Relaxed surfaces of Co2TiIn (Fm-3m)

Miller indices refer to the conventional cell with roughly a = 6.0 Å. A slab's termination, or an adsorbate's site, needn't be the most stable one. Unless it was free, the lattice is the bulk crystal's, which may come from another functional.

A (110) slab (8 Co, 4 In and 4 Ti atoms), relaxed in RPBE:
16
Lattice="4.3843 0 0 0 6.0332 0 0 0 21.2765" pbc="T T F"
In 0 3.016 6.985
Ti 0 6.032 7.521
Co 2.192 1.596 7.556
Co 2.192 4.438 7.556
Co 0 1.535 9.439
Co 0 4.498 9.438
Ti 2.192 3.016 9.498
In 2.192 0 9.629
In 0 3.017 11.647
Ti 0 0 11.779
Co 2.192 1.482 11.838
Co 2.192 4.552 11.838
Co 0 1.421 13.72
Co 0 4.612 13.721
Ti 2.192 3.018 13.756
In 2.192 0.001 14.291

A (110) slab with H added as an adsorbate (16 Co, 1 H, 8 In and 8 Ti atoms), relaxed in RPBE with the first 16 atoms held:
33
Lattice="4.3843 6.0332 0 -4.3843 6.0332 0 0 0 21.2765" pbc="T T F"
In 0 3.016 5.737
In 0 9.049 5.737
Ti 0 0 6.271
Co -2.192 4.437 6.305
Co 2.192 4.437 6.305
Ti 0 6.033 6.271
Co -2.192 7.629 6.306
Co 2.192 7.629 6.306
Co 0 1.535 8.189
Ti -2.192 3.016 8.246
Ti 2.192 3.016 8.246
Co 0 4.498 8.189
Co 0 7.568 8.189
Co 0 10.532 8.189
In -2.192 6.033 8.378
In 2.192 6.033 8.378
In 0 3.017 10.371
In 0 9.05 10.404
Ti 0 6.046 10.525
Ti 0 12.054 10.525
Co 2.182 4.55 10.593
Co -2.183 4.55 10.592
Co -2.202 7.516 10.593
Co 2.202 7.516 10.592
Co 0.001 1.477 12.5
Ti -2.176 3.017 12.535
Ti 2.178 3.017 12.534
Co 0.001 4.558 12.499
Co 0 7.459 12.478
Co 0 10.639 12.478
In -2.193 6.034 13.026
In 2.192 6.034 13.026
H -0.085 3.018 13.343

A (110) slab with OH added as an adsorbate (16 Co, 1 H, 8 In, 1 O and 8 Ti atoms), relaxed in RPBE with the first 16 atoms held:
34
Lattice="4.3843 6.0332 0 -4.3843 6.0332 0 0 0 21.2765" pbc="T T F"
In 0 3.016 5.737
In 0 9.049 5.737
Ti 0 0 6.271
Co -2.192 4.437 6.305
Co 2.192 4.437 6.305
Ti 0 6.033 6.271
Co -2.192 7.629 6.306
Co 2.192 7.629 6.306
Co 0 1.535 8.189
Ti -2.192 3.016 8.246
Ti 2.192 3.016 8.246
Co 0 4.498 8.189
Co 0 7.568 8.189
Co 0 10.532 8.189
In -2.192 6.033 8.378
In 2.192 6.033 8.378
In 0.044 3.016 10.407
In -0.043 9.049 10.407
Ti 0 6.031 10.523
Ti 0 12.065 10.522
Co -2.192 4.512 10.556
Co 2.192 4.581 10.581
Co -2.192 7.489 10.585
Co 2.192 7.554 10.557
Co 0.013 1.414 12.459
Co 0.01 4.615 12.459
Co -0.012 7.449 12.46
Ti 2.193 9.046 12.478
Co -0.01 10.647 12.46
Ti -2.192 9.032 12.807
In -2.192 5.986 12.971
In 2.192 6.076 12.974
O 2.182 3.035 14.647
H -2.269 8.523 15.441

A (110) slab with OH added as an adsorbate (16 Co, 1 H, 8 In, 1 O and 8 Ti atoms), relaxed in RPBE with the first 16 atoms held:
34
Lattice="4.3843 6.0332 0 -4.3843 6.0332 0 0 0 21.2765" pbc="T T F"
In 0 3.016 5.737
In 0 9.049 5.737
Ti 0 0 6.271
Co -2.192 4.437 6.305
Co 2.192 4.437 6.305
Ti 0 6.033 6.271
Co -2.192 7.629 6.306
Co 2.192 7.629 6.306
Co 0 1.535 8.189
Ti -2.192 3.016 8.246
Ti 2.192 3.016 8.246
Co 0 4.498 8.189
Co 0 7.568 8.189
Co 0 10.532 8.189
In -2.192 6.033 8.378
In 2.192 6.033 8.378
In 0.003 3.016 10.379
In 0.003 9.05 10.417
Ti 0.002 6.074 10.501
Ti 0.002 12.025 10.502
Co -2.167 4.538 10.604
Co 2.173 4.538 10.603
Co -2.211 7.528 10.603
Co 2.217 7.528 10.604
Co 0.003 1.228 12.412
Co 0.003 4.803 12.411
Co 0.005 7.544 12.527
Co 0.005 10.554 12.528
Ti -2.064 3.016 12.564
Ti 2.074 3.016 12.563
In -2.188 6.033 13.018
In 2.196 6.032 13.018
O 0.012 3.016 13.587
H 0.022 3.014 14.561
